Relaxed point defects in LaBiOS2 (P4/nmm)

Each is one defect in a periodic cell, named by the atoms that it adds and removes. Nearby atoms may have rearranged, and its site needn't be the most stable one. Unless it was free, the lattice is the bulk crystal's, which may come from another functional.

O in place of one La atom (Bi16La15O17S32, charge +2, atomic moments summing to 0.7 μB), loosely relaxed in r2SCAN+rVV10:
80
Lattice="8.0621 8.0621 0 -8.0621 8.0621 0 0 0 13.9756" pbc="T T T"
O -4.975 5.039 0.002
O 5.136 7.174 0.017
O 3.079 9.101 0.038
O -2.934 3.01 0.101
O -3.015 11.144 0.052
O -0.798 1.183 0.279
La 1.056 5.16 1.121
La -3.032 5.114 1.227
La 5.07 5.094 1.215
La -3.084 9.065 1.195
La 0.995 9.116 1.221
La 1.034 13.178 1.23
La 5.008 9.071 1.33
O -0.178 1.117 1.708
S 0.359 2.452 2.501
S 2.369 2.66 2.629
S -5.054 7.071 2.645
S -1.06 11.086 2.645
S -0.983 7.034 2.652
S 3.008 7.049 2.669
S 3.075 11.106 2.675
S -1.081 14.887 2.796
Bi -4.987 6.97 5.101
Bi -0.976 7.03 5.136
Bi -0.979 11.046 5.137
Bi 3.056 7.03 5.162
Bi 3.052 11.049 5.166
Bi -1.018 14.973 5.258
S 0.79 4.919 5.391
S 4.795 4.932 5.363
S -3.141 4.966 5.422
S 0.849 9.03 5.423
S 4.906 9.026 5.388
S -3.227 9.056 5.368
Bi -5.089 10.96 5.476
S 0.861 13.033 5.472
S 0.811 0.966 5.691
Bi -0.978 2.929 5.671
S -1.089 3.007 8.322
S 2.892 2.99 8.333
S -1.122 11.104 8.449
S -5.124 7.024 8.512
S -1.11 7.031 8.451
S 2.928 7.107 8.465
S 6.929 7.064 8.541
S 2.924 11.083 8.47
Bi -3.059 5.12 8.795
Bi 1.051 5.161 8.765
Bi 5.031 9.023 8.847
Bi -2.944 9.081 8.759
Bi 1.044 9.128 8.797
Bi -2.951 13.11 8.813
Bi 1.051 13.067 8.797
Bi -7.002 8.986 8.851
S 1.038 5.1 11.222
S -3.005 9.126 11.227
S 0.993 1.081 11.317
S -2.984 5.051 11.272
S 5.064 5.071 11.288
S 1.054 9.123 11.28
S 5.135 9.137 11.33
S 1.025 13.083 11.272
La 3.021 3.033 12.738
La -0.93 3.148 12.737
La -5.063 7.122 12.719
La -1.013 7.121 12.677
La 3.09 7.128 12.691
La -1.003 11.116 12.728
La -0.886 15.131 12.749
La 3.072 11.122 12.763
O 1.023 3.3 13.789
O -4.857 9.105 13.793
O 1.02 14.969 13.833
O 3.096 5.158 13.947
O 1.037 7.142 13.88
O -1.02 9.1 13.95
O -1.018 5.121 13.97
O -2.997 7.064 13.951
O 1.028 11.113 13.965
O -1.021 13.126 13.958
